Relaxed structures: Al0.875Ga0.125P0.6875Sb0.3125/In0.1875Al0.125Ga0.6875As0.0625P0.9375 on AlAs0.4375P0.5625(001)

Each layer is strained to the substrate's lattice, and an alloy is one quasirandom cell.

Bulk In0.1875Al0.125Ga0.6875As0.0625P0.9375, strained in its (001) plane (2 Al, 1 As, 11 Ga, 3 In and 15 P atoms), relaxed in r2SCAN+rVV10:
32
Lattice="7.8517 0 0 0 7.8517 0 0 0 11.0456" pbc="T T T"
In 0.046 0.001 0.652
Ga 3.887 -0.001 0.668
In 0 3.925 0.691
Ga 3.918 3.926 0.7
P 2.064 3.926 2.134
P 5.782 3.926 2.131
P 2.057 0 2.157
As 5.805 0 2.153
Ga 2.015 1.979 3.478
Ga 5.844 2.02 3.513
Ga 5.845 5.832 3.512
Ga 2.013 5.873 3.477
P 0.01 2.063 4.764
P 0.011 5.79 4.762
P 3.921 1.968 4.892
P 3.919 5.883 4.889
In 7.847 0 6.216
Al 0.006 3.928 6.213
Ga 3.917 3.928 6.223
Ga 3.923 7.849 6.221
P 1.978 3.926 7.566
P 5.872 3.925 7.566
P 2.068 0 7.651
P 5.776 -0.001 7.655
Ga 2.017 1.986 8.94
Al 5.837 1.98 8.948
Ga 2.013 5.865 8.938
Ga 5.834 5.871 8.947
P 0.005 1.974 10.162
P 0.004 5.878 10.167
P 3.919 1.982 10.373
P 3.916 5.869 10.372

A superlattice of the two layers (23 Al, 2 As, 20 Ga, 5 In, 37 P and 9 Sb atoms), relaxed in r2SCAN:
96
Lattice="7.8517 0 0 0 7.8517 0 0 0 33.9204" pbc="T T T"
Al 0.021 3.898 0.517
Al 3.895 3.94 0.644
Al 0.127 0.034 0.666
Al 3.77 0 0.783
P 1.903 0.04 2.238
Sb 5.919 0.026 2.22
Sb 5.932 3.883 2.207
Sb 1.907 3.897 2.254
Ga 1.829 6.023 3.675
Al 1.931 1.827 3.805
Al 6.093 5.878 3.804
Al 5.903 1.954 3.927
P 0.022 1.943 5.233
P 3.892 1.932 5.163
Sb 3.919 5.906 5.176
P 0.06 5.91 5.251
Al 0.002 0.012 6.6
Ga 3.895 3.776 6.616
Al 0.021 3.915 6.577
Al 3.92 0.154 6.666
P 5.89 0.047 7.943
P 5.881 3.883 7.941
P 1.956 0.048 7.952
P 1.959 3.879 7.953
Al 2.067 5.889 9.196
Al 5.762 5.909 9.215
Al 1.953 1.963 9.336
Al 5.899 1.944 9.351
P 0.017 1.912 10.678
P 3.91 1.942 10.671
Sb 0.002 5.908 10.746
P 3.899 5.933 10.659
Al 3.923 3.942 11.937
Al 3.798 0.013 12.083
Al 7.832 3.724 12.117
Al 0.14 0.176 12.252
P 2.015 0.085 13.665
Sb 5.847 0.062 13.674
Sb 2.009 3.874 13.662
Sb 5.822 3.858 13.697
Ga 1.914 6.029 15.049
Al 6.044 5.897 15.232
Al 2.04 1.842 15.27
Al 5.798 1.942 15.438
P 0.035 1.945 16.52
P 0.1 5.915 16.524
Sb 3.913 5.912 16.701
P 3.871 1.923 16.809
In 0.05 0.009 18.102
In 0.05 3.922 18.075
Ga 3.887 3.818 18.207
Ga 3.87 0.09 18.272
P 5.82 3.903 19.547
As 5.839 0.015 19.649
P 2.04 3.901 19.623
P 2.012 0.02 19.678
Ga 5.85 5.81 20.946
Ga 2.005 5.865 20.943
Ga 1.981 1.983 20.988
Ga 5.879 2.036 20.987
P 0.003 5.779 22.216
P 3.93 1.973 22.335
P 0.004 2.068 22.272
P 3.926 5.876 22.323
Al 0.005 3.938 23.679
Ga 3.922 3.928 23.659
Ga 3.932 7.847 23.652
In 7.846 7.835 23.674
P 1.987 3.931 24.997
P 5.868 3.93 24.999
P 2.079 7.848 25.087
P 5.771 7.848 25.093
Ga 2.026 1.995 26.362
Al 5.837 1.986 26.364
Ga 2.021 5.858 26.367
Ga 5.833 5.866 26.369
P 0.004 1.987 27.565
P 0.002 5.87 27.576
P 3.929 1.999 27.787
P 3.926 5.854 27.785
In 0.04 0.006 29.074
Ga 3.888 7.848 29.075
Ga 3.936 3.932 29.182
In 7.83 3.926 29.151
P 2.065 7.849 30.537
As 5.793 0 30.552
P 2.052 3.932 30.57
P 5.791 3.931 30.643
Ga 2.019 1.957 31.857
Ga 2 5.899 31.875
Ga 5.834 1.966 31.962
Ga 5.849 5.892 31.973
P 0.041 1.929 33.158
P 0.037 5.924 33.216
P 3.88 1.938 33.315
P 3.881 5.927 33.309
